Relaxed surfaces of Hf6C5 (C2/m)

Miller indices refer to the conventional cell with roughly a = 5.7 Å, b = 9.9 Å, c = 5.7 Å, beta = 109.7°. A slab's termination, or an adsorbate's site, needn't be the most stable one. Unless it was free, the lattice is the bulk crystal's, which may come from another functional.

A (131) slab (20 C and 24 Hf atoms), relaxed in r2SCAN:
44
Lattice="7.3382 0 0 2.9474 8.8177 0 0 0 22.1188" pbc="T T F"
C 5.858 2.938 7.546
Hf 5.172 0.747 7.585
C 2.961 1.458 7.604
C 8.799 4.421 7.593
C 7.357 7.353 7.561
C 2.943 8.806 7.556
Hf 8.044 2.185 7.687
Hf 3.654 3.55 7.676
Hf 6.7 5.098 7.65
Hf 9.459 6.682 7.678
Hf 5.21 8.19 7.686
Hf 1.498 4.415 9.843
Hf 2.863 1.51 9.95
C 8.07 2.196 9.897
Hf 5.918 3.022 9.909
C 3.685 3.655 9.868
C 6.616 5.142 9.886
C 9.537 6.636 9.879
Hf 7.309 7.257 9.932
C 5.158 8.097 9.89
Hf 3.011 8.788 9.901
Hf 4.391 5.866 9.963
C 7.33 0.003 12.233
Hf 8.028 2.122 12.209
C 5.876 2.948 12.222
Hf 3.745 3.634 12.169
Hf 6.544 5.173 12.218
C 4.398 5.865 12.229
Hf 2.246 6.705 12.187
C 7.357 7.326 12.24
Hf 5.164 8.096 12.156
Hf 5.11 0.729 12.276
C 2.923 1.489 12.251
Hf 2.953 1.594 14.443
Hf 5.902 2.959 14.432
Hf 4.345 5.772 14.433
Hf 7.435 7.28 14.441
Hf 7.246 0.046 14.469
C 5.147 0.723 14.526
C 3.647 3.686 14.514
Hf 8.774 4.397 14.534
C 0.75 2.206 14.572
C 6.612 5.156 14.563
C 9.537 6.609 14.558

A (131) slab with F added as an adsorbate (20 C, 1 F and 24 Hf atoms), relaxed in r2SCAN with the first 22 atoms held:
45
Lattice="7.3382 0 0 2.9474 8.8177 0 0 0 22.1188" pbc="T T F"
Hf 5.172 0.747 6.335
C 5.858 2.938 6.296
C 8.799 4.421 6.343
C 7.357 7.353 6.311
C 2.943 8.806 6.306
C 2.961 1.458 6.354
Hf 8.044 2.185 6.437
Hf 3.654 3.55 6.426
Hf 6.7 5.098 6.4
Hf 9.459 6.682 6.428
Hf 5.21 8.19 6.436
C 8.07 2.196 8.647
C 3.685 3.655 8.618
Hf 1.498 4.415 8.593
C 6.616 5.142 8.636
C 9.537 6.636 8.629
C 5.158 8.097 8.64
Hf 2.863 1.51 8.7
Hf 5.918 3.022 8.659
Hf 4.391 5.866 8.713
Hf 7.309 7.257 8.682
Hf 3.011 8.788 8.651
Hf 3.746 3.632 10.911
Hf 2.25 6.702 10.931
Hf 5.166 8.095 10.86
Hf 5.109 0.732 11.015
C 2.918 1.478 11.016
Hf 8.026 2.124 10.957
C 5.875 2.947 10.974
Hf 6.541 5.169 10.964
C 4.4 5.876 10.995
C 7.346 7.327 11.008
C 2.95 8.816 11.002
Hf 7.202 0.064 13.21
Hf 2.96 1.629 13.185
Hf 5.901 2.96 13.182
Hf 4.33 5.73 13.176
Hf 7.471 7.262 13.183
C 5.123 0.718 13.289
C 0.743 2.194 13.346
C 3.644 3.683 13.279
Hf 8.768 4.389 13.278
C 6.61 5.159 13.33
C 2.212 6.613 13.325
F 5.141 8.085 13.403

A (131) slab with F added as an adsorbate (20 C, 1 F and 24 Hf atoms), relaxed in r2SCAN with the first 22 atoms held:
45
Lattice="7.3382 0 0 2.9474 8.8177 0 0 0 22.1188" pbc="T T F"
Hf 5.172 0.747 6.335
C 5.858 2.938 6.296
C 8.799 4.421 6.343
C 7.357 7.353 6.311
C 2.943 8.806 6.306
C 2.961 1.458 6.354
Hf 8.044 2.185 6.437
Hf 3.654 3.55 6.426
Hf 6.7 5.098 6.4
Hf 9.459 6.682 6.428
Hf 5.21 8.19 6.436
C 8.07 2.196 8.647
C 3.685 3.655 8.618
Hf 1.498 4.415 8.593
C 6.616 5.142 8.636
C 9.537 6.636 8.629
C 5.158 8.097 8.64
Hf 2.863 1.51 8.7
Hf 5.918 3.022 8.659
Hf 4.391 5.866 8.713
Hf 7.309 7.257 8.682
Hf 3.011 8.788 8.651
Hf 3.731 3.636 10.921
Hf 2.243 6.693 10.943
Hf 5.165 8.096 10.91
C 7.332 0.002 10.986
Hf 5.106 0.728 11.028
C 2.925 1.488 11.002
Hf 8.033 2.134 10.967
C 5.876 2.949 10.976
Hf 6.553 5.17 10.978
C 4.406 5.865 10.983
C 7.36 7.326 10.995
Hf 7.249 0.046 13.225
Hf 2.953 1.594 13.188
Hf 5.891 2.955 13.185
C 3.657 3.683 13.249
Hf 4.355 5.765 13.186
Hf 7.438 7.277 13.189
C 5.15 0.721 13.264
C 0.744 2.196 13.295
C 6.605 5.157 13.288
C 9.543 6.619 13.278
Hf 8.776 4.393 13.703
F 1.485 4.399 15.612

A (10-1) slab (20 C and 24 Hf atoms), relaxed in r2SCAN:
44
Lattice="6.5669 0 0 0 9.8347 0 0 0 22.1798" pbc="T T F"
Hf 3.277 0 7.599
C 1.658 1.647 7.584
C 4.919 1.65 7.606
C 4.943 4.917 7.608
C 1.658 8.188 7.584
C 4.919 8.185 7.606
Hf 0 0 7.748
Hf 3.336 3.18 7.71
Hf 6.508 3.193 7.678
Hf 6.508 6.642 7.678
Hf 3.336 6.655 7.71
Hf 4.931 4.917 9.833
C 0 0 9.934
Hf 1.595 1.69 9.933
C 3.283 3.256 9.901
C 6.565 3.26 9.913
C 3.283 6.579 9.901
C 6.565 6.575 9.913
Hf 1.595 8.145 9.933
Hf 4.97 1.688 9.984
Hf 1.639 4.917 9.994
Hf 4.97 8.147 9.984
Hf 0.002 0 12.186
Hf 0.046 3.228 12.247
Hf 3.238 3.23 12.196
C 1.641 4.917 12.245
Hf 0.046 6.607 12.247
Hf 3.238 6.605 12.196
Hf 3.277 0 12.347
C 1.643 1.658 12.267
C 4.925 1.662 12.279
C 1.643 8.177 12.267
C 4.925 8.173 12.279
Hf 1.64 4.917 14.432
Hf 1.7 1.724 14.502
Hf 4.872 1.737 14.47
Hf 1.7 8.11 14.502
Hf 4.872 8.098 14.47
C 3.264 0 14.572
C 3.288 3.268 14.574
C 6.55 3.27 14.595
Hf 4.931 4.917 14.581
C 3.288 6.567 14.574
C 6.55 6.564 14.595

A (10-1) slab with F added as an adsorbate (20 C, 1 F and 24 Hf atoms), relaxed in r2SCAN with the first 22 atoms held:
45
Lattice="6.5669 0 0 0 9.8347 0 0 0 22.1798" pbc="T T F"
Hf 3.277 0 6.349
C 1.658 1.647 6.334
C 1.658 8.188 6.334
C 4.919 1.65 6.356
Hf 6.508 3.193 6.428
C 4.943 4.917 6.358
Hf 6.508 6.642 6.428
C 4.919 8.185 6.356
Hf 0 0 6.498
Hf 3.336 3.18 6.46
Hf 3.336 6.655 6.46
Hf 4.931 4.917 8.583
C 0 0 8.684
Hf 1.595 1.69 8.683
Hf 4.97 1.688 8.734
C 3.283 3.256 8.651
C 6.565 3.26 8.663
Hf 1.639 4.917 8.744
C 3.283 6.579 8.651
C 6.565 6.575 8.663
Hf 1.595 8.145 8.683
Hf 4.97 8.147 8.734
Hf 0.001 0 10.881
Hf 3.237 3.238 10.938
Hf 3.237 6.597 10.938
C 1.637 1.651 11.036
C 4.932 1.656 11.05
Hf 0.048 3.232 10.993
C 1.638 4.917 10.998
Hf 0.048 6.603 10.993
C 1.637 8.184 11.036
C 4.932 8.178 11.05
Hf 3.275 0 11.092
Hf 1.727 1.761 13.244
Hf 4.851 1.768 13.216
Hf 1.636 4.917 13.191
Hf 1.728 8.074 13.245
Hf 4.85 8.065 13.216
C 3.266 0 13.334
C 3.292 3.281 13.346
Hf 4.928 4.917 13.33
C 3.292 6.553 13.345
C 6.556 3.261 13.365
C 6.556 6.573 13.366
F 6.56 0.002 13.463

A (10-1) slab with F added as an adsorbate (20 C, 1 F and 24 Hf atoms), relaxed in r2SCAN with the first 22 atoms held:
45
Lattice="6.5669 0 0 0 9.8347 0 0 0 22.1798" pbc="T T F"
Hf 3.277 0 6.349
C 1.658 1.647 6.334
C 1.658 8.188 6.334
C 4.919 1.65 6.356
Hf 6.508 3.193 6.428
C 4.943 4.917 6.358
Hf 6.508 6.642 6.428
C 4.919 8.185 6.356
Hf 0 0 6.498
Hf 3.336 3.18 6.46
Hf 3.336 6.655 6.46
Hf 4.931 4.917 8.583
C 0 0 8.684
Hf 1.595 1.69 8.683
Hf 4.97 1.688 8.734
C 3.283 3.256 8.651
C 6.565 3.26 8.663
Hf 1.639 4.917 8.744
C 3.283 6.579 8.651
C 6.565 6.575 8.663
Hf 1.595 8.145 8.683
Hf 4.97 8.147 8.734
Hf 0 0 10.937
Hf 3.247 3.239 10.948
Hf 3.247 6.596 10.948
C 1.644 1.662 11.016
C 4.924 1.662 11.03
Hf 0.041 3.235 11.004
C 1.64 4.917 11.002
Hf 0.041 6.6 11.004
C 1.644 8.173 11.016
C 4.924 8.173 11.03
Hf 3.281 0 11.104
Hf 4.875 1.737 13.218
Hf 1.643 4.917 13.18
Hf 4.875 8.098 13.218
C 3.265 0 13.308
Hf 1.701 1.736 13.261
C 3.286 3.258 13.301
C 6.562 3.264 13.32
C 3.286 6.577 13.301
C 6.562 6.571 13.32
Hf 1.701 8.099 13.261
Hf 4.934 4.917 13.725
F 4.889 4.918 15.632
